Relaxed structures: P213 ZrOS(100) on C2/c Li3TaO4(001)

1 cell of ZrOS(100) on 1 of Li3TaO4(001), with [001] along [1-10]; the film is strained by +4.8% and +4.4% in the plane and −4.3% along its normal. The learned potential PET-MAD placed the film on the substrate, for up to three pairs of terminations. DFT then relaxed up to 6 Å on each side of the interface, with the rest of the substrate held and the rest of the film rigid, and the same atoms of each slab alone.

The interface (30 Li, 54 O, 14 S, 10 Ta and 14 Zr atoms), relaxed in r2SCAN+rVV10:
122
Lattice="5.9714 0 0 -0.0198 5.9714 0 0 0 51.84" pbc="T T F"
O 3.631 5.465 6.623
O 0.967 1.978 6.698
Li 5.227 0.831 6.828
Li 2.076 3.593 6.918
Li 5.08 4.143 6.928
Ta 2.146 0.547 7.118
O 3.642 2.212 7.138
O 0.797 5.197 7.061
O 2.333 0.769 9.002
Li 0.748 2.277 8.95
Ta 3.948 2.307 9.034
O 5.16 3.726 8.997
O 5.179 0.869 9.118
Li 0.451 5.229 9.072
O 2.318 3.642 9.166
Li 3.829 5.284 9.244
O 3.622 2.334 11.03
Li 2.15 0.758 11.07
Li 5.468 0.767 11.122
Ta 2.029 3.725 11.127
O 0.794 5.15 11.075
O 0.797 2.309 11.192
Li 5.204 3.742 11.24
O 3.643 5.137 11.231
O 5.162 0.693 13.135
Li 3.721 2.259 13.088
O 2.324 3.819 13.092
O 2.313 0.696 13.238
Li 0.752 1.988 13.183
Ta 3.718 5.433 13.191
O 5.136 3.837 13.281
Li 0.727 5.316 13.271
Li 2.231 1.005 15.249
O 0.669 2.297 15.195
Ta 5.217 3.532 15.242
Li 2.236 3.648 15.161
O 3.798 5.127 15.152
Li 5.233 0.734 15.345
O 3.792 2.3 15.298
O 0.639 5.145 15.341
O 5.298 3.829 17.208
Li 3.733 5.22 17.203
O 2.183 0.684 17.25
Li 3.472 2.25 17.299
Ta 0.935 5.227 17.306
O 5.327 0.669 17.396
Li 0.829 2.236 17.387
O 2.175 3.807 17.354
O 3.781 2.169 19.31
Li 5.127 3.74 19.277
O 0.63 5.307 19.267
Ta 5.021 0.749 19.357
Li 2.484 3.726 19.365
O 3.774 5.292 19.413
Li 2.223 0.756 19.46
O 0.658 2.147 19.456
O 5.313 0.831 21.323
Li 0.719 5.243 21.337
Ta 0.743 2.447 21.418
O 2.162 3.679 21.367
Li 3.726 4.983 21.424
O 2.161 0.86 21.519
Li 3.719 2.322 21.5
O 5.284 3.673 21.47
Li 5.22 0.669 23.392
O 0.815 2.152 23.377
O 3.625 5.283 23.434
Ta 2.217 0.553 23.49
Li 2.245 3.718 23.536
Li 5.189 3.915 23.477
O 0.795 5.271 23.534
O 3.595 2.184 23.629
O 2.298 0.854 25.429
O 5.139 3.597 25.442
O 5.19 0.813 25.464
Li 0.76 2.259 25.486
Li 0.449 5.213 25.519
Li 3.86 5.166 25.456
Ta 3.946 2.159 25.595
O 2.327 3.729 25.871
O 3.563 2.105 27.629
Zr 2.461 3.846 27.839
S 4.539 5.29 27.953
S 0.665 2.497 28.778
O 1.601 5.472 28.803
Zr 3.049 0.938 29.287
Zr 0.021 4.904 30.086
S 3.614 3.396 30.542
O 4.669 0.544 30.557
S 1.58 0.426 31.542
O 0.536 3.548 31.606
Zr 5.213 1.9 32.021
Zr 2.203 3.907 32.82
O 3.546 2.288 33.261
S 4.53 5.396 33.315
S 0.657 2.406 34.247
O 1.641 5.273 34.304
Zr 2.994 0.921 34.747
Zr -0.005 4.89 35.549
O 4.639 0.538 35.99
S 3.638 3.402 36.041
S 1.557 0.419 36.979
O 0.557 3.526 37.035
Zr 5.189 1.905 37.476
Zr 2.203 3.907 38.28
O 3.546 2.288 38.721
S 4.53 5.396 38.776
S 0.657 2.406 39.708
O 1.641 5.273 39.764
Zr 2.994 0.921 40.207
Zr 5.907 4.845 40.992
O 4.661 0.538 41.42
S 3.62 3.38 41.458
S 1.591 0.424 42.488
O 0.486 3.501 42.473
Zr 5.126 1.883 42.994
Zr 2.135 3.842 43.696
O 3.522 2.416 44.198
S 4.487 5.545 44.23
Zr 2.46 0.748 44.933
S 0.555 2.305 45.202
O 1.729 4.967 45.252

The strained slab of P213 ZrOS(100) alone (14 O, 14 S and 14 Zr atoms), relaxed in r2SCAN+rVV10:
42
Lattice="5.9714 0 0 -0.0198 5.9714 0 0 0 30.72" pbc="T T F"
O 3.443 1.987 6.621
S 4.619 5.287 6.679
Zr 2.724 3.728 6.954
S 0.675 2.546 7.651
O 1.649 5.392 7.675
Zr 3.058 0.848 8.167
Zr 0.056 4.856 8.878
O 4.712 0.506 9.402
S 3.611 3.406 9.385
S 1.578 0.389 10.412
O 0.538 3.516 10.461
Zr 5.249 1.851 10.87
Zr 2.204 3.901 11.67
O 3.547 2.281 12.111
S 4.531 5.39 12.166
S 0.658 2.399 13.098
O 1.642 5.266 13.154
Zr 2.994 0.915 13.597
Zr -0.004 4.883 14.4
O 4.64 0.532 14.841
S 3.639 3.396 14.892
S 1.558 0.413 15.83
O 0.557 3.52 15.885
Zr 5.189 1.898 16.326
Zr 2.204 3.901 17.131
O 3.547 2.281 17.572
S 4.531 5.39 17.626
S 0.658 2.399 18.558
O 1.642 5.266 18.614
Zr 2.994 0.915 19.057
Zr 5.908 4.839 19.842
O 4.662 0.532 20.271
S 3.621 3.373 20.309
S 1.592 0.417 21.338
O 0.487 3.494 21.324
Zr 5.126 1.876 21.845
Zr 2.136 3.836 22.546
O 3.522 2.41 23.049
S 4.488 5.538 23.081
Zr 2.461 0.742 23.784
S 0.556 2.298 24.053
O 1.73 4.96 24.103

The interface (30 Li, 54 O, 14 S, 10 Ta and 14 Zr atoms), relaxed in r2SCAN+rVV10:
122
Lattice="5.9714 0 0 -0.0198 5.9714 0 0 0 51.84" pbc="T T F"
O 2.512 0.967 6.596
O 5.022 3.635 6.551
Li 0.892 2.075 6.756
Li 0.328 5.115 6.833
Li 3.65 5.215 6.803
O 5.27 0.812 6.961
Ta 3.943 2.138 7.025
O 2.321 3.66 7.039
Li 2.145 0.743 8.877
O 3.717 2.321 8.907
Ta 2.016 3.764 8.936
O 0.756 5.145 8.895
Li 5.519 0.715 8.976
O 0.841 2.291 9.03
Li 5.196 3.753 9.121
O 3.627 5.139 9.067
O 2.339 3.819 10.933
O 5.167 0.674 10.973
Li 0.757 1.998 11.02
Li 3.7 2.259 10.973
Ta 3.711 5.429 11.03
O 2.316 0.697 11.089
O 5.144 3.833 11.128
Li 0.726 5.319 11.138
O 0.669 2.297 13.036
Li 2.236 3.648 13.003
O 3.798 5.127 12.993
Li 2.231 1.005 13.091
O 3.792 2.3 13.139
Ta 5.217 3.532 13.083
Li 5.233 0.734 13.186
O 0.639 5.145 13.182
O 5.298 3.829 15.049
Li 3.733 5.22 15.044
O 2.183 0.684 15.091
Li 3.472 2.25 15.14
Ta 0.935 5.227 15.148
O 5.327 0.669 15.238
Li 0.829 2.236 15.228
O 2.175 3.807 15.195
Li 5.127 3.74 17.118
O 0.63 5.307 17.108
Ta 5.021 0.749 17.198
O 3.781 2.169 17.151
Li 2.484 3.726 17.206
Li 2.223 0.756 17.302
O 0.658 2.147 17.297
O 3.774 5.292 17.254
O 5.318 0.831 19.164
O 2.164 3.676 19.207
Li 0.723 5.242 19.16
Li 3.72 2.328 19.343
Ta 0.74 2.444 19.263
O 5.287 3.679 19.31
Li 3.725 4.971 19.255
O 2.158 0.849 19.353
Li 5.224 0.665 21.229
O 0.813 2.142 21.222
Ta 2.238 0.558 21.32
Li 5.194 3.976 21.293
O 3.635 5.284 21.268
O 3.61 2.163 21.436
Li 2.239 3.719 21.381
O 0.798 5.293 21.369
O 5.144 3.665 23.227
O 2.324 0.841 23.287
Li 0.74 2.21 23.281
O 5.149 0.795 23.447
Ta 3.953 2.254 23.423
Li 0.464 5.16 23.352
Li 3.808 5.204 23.355
O 2.316 3.669 23.52
Li 5.518 0.554 25.346
Li 2.125 0.709 25.271
O 0.794 5.134 25.343
O 3.61 2.344 25.355
Ta 1.941 3.69 25.425
O 0.746 2.251 25.455
O 3.393 5.248 25.905
Li 5.171 2.846 26.578
Zr 3.684 5.308 27.838
O 5.373 4.277 27.9
S 2.185 3.257 27.97
S 4.991 1.23 28.778
O 2.082 0.213 28.893
Zr 0.568 4.819 29.398
Zr 2.612 1.783 30.151
O 0.992 3.145 30.604
S 4.07 4.205 30.65
S 1.109 0.303 31.637
O 3.975 1.3 31.657
Zr 5.61 2.623 32.09
Zr 3.585 5.617 32.9
O 5.209 4.28 33.341
S 2.104 3.285 33.395
S 5.101 1.197 34.328
O 2.237 0.203 34.384
Zr 0.603 4.836 34.827
Zr 2.615 1.85 35.629
O 0.991 3.192 36.071
S 4.095 4.183 36.122
S 1.119 0.303 37.059
O 3.981 1.293 37.115
Zr 5.597 2.638 37.556
Zr 3.585 5.617 38.36
O 5.209 4.28 38.801
S 2.104 3.285 38.856
O 2.237 0.203 39.844
S 5.101 1.197 39.788
Zr 0.603 4.836 40.287
Zr 2.659 1.91 41.072
O 0.991 3.17 41.5
S 4.117 4.202 41.538
S 1.115 0.269 42.568
O 4.005 1.364 42.554
Zr 5.62 2.701 43.075
Zr 3.65 5.685 43.776
S 1.955 3.328 44.31
O 5.08 4.303 44.278
Zr 0.774 5.37 45.014
O 2.544 0.116 45.333
S 5.202 1.299 45.282

The interface (30 Li, 54 O, 14 S, 10 Ta and 14 Zr atoms), relaxed in r2SCAN+rVV10:
122
Lattice="5.9714 0 0 -0.0198 5.9714 0 0 0 53.76" pbc="T T F"
O 5.022 3.635 7.415
O 2.512 0.967 7.459
Li 0.892 2.075 7.62
Li 0.328 5.115 7.696
Li 3.65 5.215 7.666
O 5.27 0.812 7.824
Ta 3.943 2.138 7.888
O 2.321 3.66 7.902
Li 2.145 0.743 9.74
Li 5.519 0.715 9.84
O 3.717 2.321 9.77
Ta 2.016 3.764 9.799
O 0.756 5.145 9.758
O 0.841 2.291 9.894
O 3.627 5.139 9.931
Li 5.196 3.753 9.984
O 5.167 0.674 11.837
Li 3.7 2.259 11.836
O 2.339 3.819 11.796
Li 0.757 1.998 11.883
Ta 3.711 5.429 11.893
O 2.316 0.697 11.952
O 5.144 3.833 11.992
Li 0.726 5.319 12.002
O 0.669 2.297 13.899
Ta 5.217 3.532 13.946
Li 2.236 3.648 13.866
O 3.798 5.127 13.856
Li 5.233 0.734 14.05
Li 2.231 1.005 13.954
O 3.792 2.3 14.002
O 0.639 5.145 14.045
O 5.298 3.829 15.912
Li 3.733 5.22 15.908
O 2.183 0.684 15.955
Li 3.472 2.25 16.003
Ta 0.935 5.227 16.011
O 5.327 0.669 16.101
Li 0.829 2.236 16.091
O 2.175 3.807 16.058
O 3.781 2.169 18.015
Li 5.127 3.74 17.981
O 0.63 5.307 17.972
Ta 5.021 0.749 18.062
Li 2.484 3.726 18.07
O 3.774 5.292 18.118
Li 2.223 0.756 18.165
O 0.658 2.147 18.161
O 5.318 0.831 20.028
Li 0.723 5.242 20.023
Ta 0.74 2.444 20.127
O 2.164 3.676 20.07
Li 3.725 4.971 20.119
O 2.158 0.849 20.216
Li 3.72 2.328 20.207
O 5.287 3.679 20.174
Li 5.231 0.66 22.1
O 0.814 2.143 22.089
O 3.64 5.285 22.127
Ta 2.231 0.55 22.177
Li 5.225 3.973 22.182
O 0.798 5.285 22.235
O 3.615 2.167 22.281
Li 2.234 3.72 22.278
O 2.324 0.826 24.139
Li 0.77 2.226 24.203
O 5.167 3.667 24.198
Li 3.824 5.19 24.151
O 5.151 0.792 24.31
Ta 3.939 2.237 24.255
Li 0.519 5.209 24.29
O 2.382 3.72 24.409
Li 2.184 0.698 26.152
O 3.604 2.268 26.164
O 0.842 2.245 26.251
O 0.815 5.098 26.289
Li 5.47 0.776 26.404
Ta 2.031 3.666 26.385
Li 5.196 3.676 26.442
O 3.586 5.061 26.988
O 2.154 3.433 28.412
S 5.115 2.643 28.758
Zr 3.676 4.816 28.982
Zr 1.426 2.116 29.822
O 3.037 0.673 29.892
S 0.019 5.733 30.048
S 2.947 3.655 31.198
Zr 4.426 1.418 31.411
O 0.183 2.677 31.352
Zr 0.422 4.43 32.428
O 4.766 5.758 32.743
S 1.952 0.745 32.836
S 4.909 2.858 33.799
O 1.802 3.851 33.855
Zr 3.417 5.189 34.298
Zr 1.424 2.204 35.101
O 3.048 0.862 35.542
S 5.896 5.842 35.593
S 2.92 3.751 36.53
O 0.059 2.761 36.586
Zr 4.413 1.416 37.027
Zr 0.434 4.408 37.831
S 1.935 0.769 38.327
O 4.782 5.746 38.272
S 4.909 2.858 39.259
O 1.802 3.851 39.315
Zr 3.417 5.189 39.758
Zr 1.424 2.204 40.561
O 3.048 0.862 41.002
S 5.896 5.842 41.053
S 2.909 3.726 42.012
O 0.071 2.787 42.103
Zr 4.441 1.458 42.421
Zr 0.378 4.386 43.46
S 1.858 0.648 43.579
O 4.652 5.733 43.594
S 4.795 2.818 44.794
O 1.785 3.699 44.945
Zr 3.396 5.204 45.144
Zr 1.216 1.71 45.661
S 5.647 5.769 46.332
O 2.671 0.649 46.369

The strained slab of P213 ZrOS(100) alone (14 O, 14 S and 14 Zr atoms), relaxed in r2SCAN+rVV10:
42
Lattice="5.9714 0 0 -0.0198 5.9714 0 0 0 32" pbc="T T F"
O 2.161 3.61 7.049
S 5.117 2.803 7.121
Zr 3.598 4.703 7.738
Zr 1.406 2.231 8.289
O 3.04 0.726 8.476
S 0.013 5.811 8.638
O 0.148 2.75 9.838
S 2.969 3.649 9.841
Zr 4.423 1.405 9.975
Zr 0.391 4.455 10.997
O 4.743 5.769 11.322
S 1.929 0.753 11.416
S 4.888 2.864 12.37
O 1.781 3.858 12.426
Zr 3.396 5.196 12.869
Zr 1.403 2.211 13.672
O 3.028 0.869 14.113
S 5.875 5.849 14.164
S 2.899 3.758 15.101
O 0.038 2.768 15.157
Zr 4.392 1.423 15.598
Zr 0.413 4.415 16.402
O 4.761 5.753 16.843
S 1.915 0.776 16.898
S 4.888 2.864 17.83
O 1.781 3.858 17.886
Zr 3.396 5.196 18.329
Zr 1.403 2.211 19.132
O 3.028 0.869 19.573
S 5.875 5.849 19.624
S 2.888 3.733 20.582
O 0.05 2.794 20.674
Zr 4.421 1.465 20.992
Zr 0.357 4.393 22.031
S 1.837 0.654 22.151
O 4.631 5.74 22.165
S 4.774 2.825 23.365
O 1.764 3.706 23.516
Zr 3.376 5.211 23.715
Zr 1.195 1.717 24.232
O 2.651 0.656 24.94
S 5.626 5.776 24.903
